Relaxed structures from a DFT study of the etch step (*Si)Ge(OH)3 + H2O(g) → *SiH + Ge(OH)4(g) (H2O breaking the last Ge-Si back bond; once the site has reacted with 2 H2O) on Si0.5Ge0.5(100)-(2×1), with one H on each dimer atom

They can include metastable forms, forms that only their symmetry keeps from distorting, and reference structures, such as a clean host or a free molecule. Many lattices were held, and may come from another functional. Learned potentials proposed many of the starting structures, and made any amorphous part.

A slab (27 Ge, 26 H and 28 Si atoms), relaxed in r2SCAN+rVV10 with the first 32 atoms held:
81
Lattice="11.0667 0 0 0 11.0667 0 0 0 27.5" pbc="T T F"
H 3.598 0.842 6.015
H 9.121 0.841 6.005
H 4.704 1.916 6.021
H 10.257 1.954 6.036
H 0.807 3.582 6.037
H 6.372 3.599 6.017
H 1.93 4.685 6.029
H 7.483 4.721 6.046
H 9.133 6.326 6.044
H 3.584 6.371 6
H 4.724 7.489 6.036
H 10.237 7.505 6.044
H 0.831 9.102 6.049
H 6.342 9.119 6.042
H 1.928 10.234 6.017
H 7.467 10.225 6.018
Ge 2.767 0 6.959
Ge 8.3 0 6.959
Si 0 2.767 6.959
Ge 5.533 2.767 6.959
Ge 2.767 5.533 6.959
Si 8.3 5.533 6.959
Si 0 8.3 6.959
Si 5.533 8.3 6.959
Si 1.383 1.383 8.343
Ge 6.917 1.383 8.343
Si 4.15 4.15 8.343
Ge 9.683 4.15 8.343
Si 1.383 6.917 8.343
Si 6.917 6.917 8.343
Ge 4.15 9.683 8.343
Ge 9.683 9.683 8.343
Si 2.722 2.81 9.67
Si 0.054 5.514 9.707
Ge 5.547 5.528 9.726
Ge 2.736 8.285 9.748
Si 8.256 8.302 9.689
Si 5.556 11.042 9.716
Ge 0.004 0.03 9.766
Ge 8.33 2.754 9.789
Ge 4.117 1.38 10.973
Ge 9.661 6.901 10.996
Si 1.369 4.128 11.134
Si 6.955 4.181 11.097
Si 1.367 9.676 11.105
Si 9.719 1.401 11.204
Ge 4.157 6.92 11.194
Ge 6.913 9.663 11.181
Ge 5.533 2.773 12.361
Si 8.307 5.568 12.414
Ge 11.005 8.292 12.446
Si 2.771 11.051 12.351
Ge 8.352 0.02 12.623
Si 0.036 2.747 12.559
Ge 2.741 5.502 12.601
Si 5.511 8.297 12.624
Si 1.489 1.308 13.804
Si 6.899 6.805 13.844
Si 4.086 9.777 13.828
Ge 6.83 1.438 13.927
Ge 4.216 4.068 13.941
Ge 9.656 4.204 13.866
Si 9.824 9.729 13.938
Ge 1.314 6.968 13.956
H 7.743 7.593 14.781
H 9.041 8.944 14.927
Si 5.002 0.448 15.106
Ge 3.272 2.178 15.143
Si 6.036 5.04 15.124
Ge 2.283 8.887 15.135
Si 0.57 10.65 15.08
Ge 7.776 3.311 15.17
Si 10.954 5.61 15.288
H 10.043 6.456 16.109
H 0.695 4.766 16.213
H 0.222 -0.001 16.47
H 5.352 0.029 16.495
H 5.693 5.462 16.513
H 2.827 2.518 16.583
H 8.175 2.958 16.622
H 2.696 8.559 16.587

A free molecule (1 Ge, 4 H and 4 O atoms), relaxed in r2SCAN+rVV10:
9
pbc="F F F"
Ge 0.002 0.005 0.008
O 0.324 0.988 1.426
H 0.444 1.913 1.183
O 1.411 -0.524 -0.9
H 1.747 -1.359 -0.556
O -0.934 1.019 -1.08
H -0.869 0.709 -1.989
O -0.772 -1.464 0.58
H -1.352 -1.287 1.328
